Relaxed crystal structures

BiBr3 (P21/c), relaxed in r2SCAN+D4:
{"group": "P2_1/c", "cell": {"a": 6.831, "b": 9.994, "c": 8.091, "beta": 108.83}, "sites": [["Bi", "4e", 0.0212, 0.1923, 0.1517], ["Br", "4e", 0.2158, 0.5542, 0.6946], ["Br", "4e", 0.2214, 0.5919, 0.1686], ["Br", "4e", 0.3291, 0.2409, 0.9564]]}

BiCl3 (R-3c), relaxed in r2SCAN+D4:
{"group": "R-3c", "cell": {"a": 6.579, "c": 18.585}, "sites": [["Bi", "6b", 0, 0, 0], ["Cl", "18e", 0.6796, 0, 0.25]]}

BiCl3 (Pnnm), relaxed in r2SCAN+D4:
{"group": "Pnnm", "cell": {"a": 6.561, "b": 6.258, "c": 11.723}, "sites": [["Bi", "4e", 0, 0, 0.1725], ["Cl", "4g", 0.1622, 0.2374, 0], ["Cl", "8h", 0.1615, 0.249, 0.3396]]}

BiCl3 (P6322), relaxed in r2SCAN+D4:
{"group": "P6_322", "cell": {"a": 6.567, "c": 6.221}, "sites": [["Bi", "2c", "1/3", "2/3", 0.25], ["Cl", "6g", 0.3206, 0, 0]]}

BiCl3 (P-31c), relaxed in r2SCAN+D4:
{"group": "P-31c", "cell": {"a": 6.571, "c": 12.423}, "sites": [["Bi", "2b", 0, 0, 0], ["Bi", "2c", "1/3", "2/3", 0.25], ["Cl", "12i", 0.346, 0.3332, 0.1251]]}

BiBr3 (Pnnm), relaxed in r2SCAN+D4:
{"group": "Pnnm", "cell": {"a": 6.903, "b": 6.517, "c": 12.313}, "sites": [["Bi", "4e", 0, 0, 0.1705], ["Br", "4g", 0.1667, 0.2438, 0], ["Br", "8h", 0.1601, 0.2453, 0.342]]}

BiCl3 (Pnma), relaxed in r2SCAN+D4:
{"group": "Pnma", "cell": {"a": 7.277, "b": 9.993, "c": 6.657}, "sites": [["Bi", "4b", 0, 0, 0.5], ["Cl", "4c", 0.9528, 0.25, 0.658], ["Cl", "8d", 0.1723, 0.9243, 0.8434]]}

BiCl3 (R32), relaxed in r2SCAN+D4:
{"group": "R32", "cell": {"a": 6.571, "c": 37.269}, "sites": [["Bi", "6c", 0, 0, 0.2083], ["Bi", "6c", 0, 0, 0.3751], ["Cl", "9d", 0.3212, 0, 0], ["Cl", "9e", 0.3201, 0, 0.5], ["Cl", "18f", 0.6798, 0.0004, 0.0833]]}
